Relaxed structures: Fm-3m NaBr(100) on P4/nmm PrOI(001)

1 cell of NaBr(100) on 1 of PrOI(001), with [01-1] along [100]; the film is strained by −1.5% and −1.5% in the plane and +0.8% along its normal. The learned potential PET-MAD placed the film on the substrate, for up to three pairs of terminations. DFT then relaxed up to 6 Å on each side of the interface, with the rest of the substrate held and the rest of the film rigid, and the same atoms of each slab alone.

The interface (7 Br, 4 I, 7 Na, 4 O and 4 Pr atoms), relaxed in r2SCAN+rVV10:
26
Lattice="4.1046 0 0 0 4.1046 0 0 0 50.4" pbc="T T F"
I 2.054 4.103 6.967
Pr 0.004 2.047 8.905
O 2.055 2.049 10.112
O 0.004 4.103 10.113
Pr 2.052 0 11.33
I 0 2.052 13.208
I 2.052 0 16.33
Pr 0 2.052 18.209
O 0 0 19.388
O 2.052 2.052 19.388
Pr 2.052 0 20.571
I 4.103 2.053 22.427
Br 2.038 0.006 25.543
Na 4.09 2.059 25.697
Na 2.032 0.007 28.534
Br 4.084 2.06 28.586
Br 2.027 0.009 31.532
Na 4.079 2.061 31.532
Na 2.027 0.009 34.5
Br 4.079 2.061 34.5
Br 2.027 0.009 37.468
Na 4.079 2.061 37.468
Br 4.08 2.058 40.416
Na 2.034 0.01 40.454
Na 4.082 2.058 43.329
Br 2.029 0.004 43.468

The strained slab of Fm-3m NaBr(100) alone (7 Br and 7 Na atoms), relaxed in r2SCAN+rVV10:
14
Lattice="4.1046 0 0 0 4.1046 0 0 0 32" pbc="T T F"
Br 2.003 4.103 7.036
Na 4.055 2.05 7.177
Na 2.011 0.009 10.039
Br 4.065 2.065 10.084
Br 2.016 0.015 13.029
Na 4.068 2.067 13.029
Na 2.016 0.015 15.996
Br 4.068 2.067 15.996
Br 2.016 0.015 18.964
Na 4.068 2.067 18.964
Br 4.069 2.064 21.912
Na 2.023 0.016 21.951
Na 4.071 2.064 24.825
Br 2.018 0.009 24.964
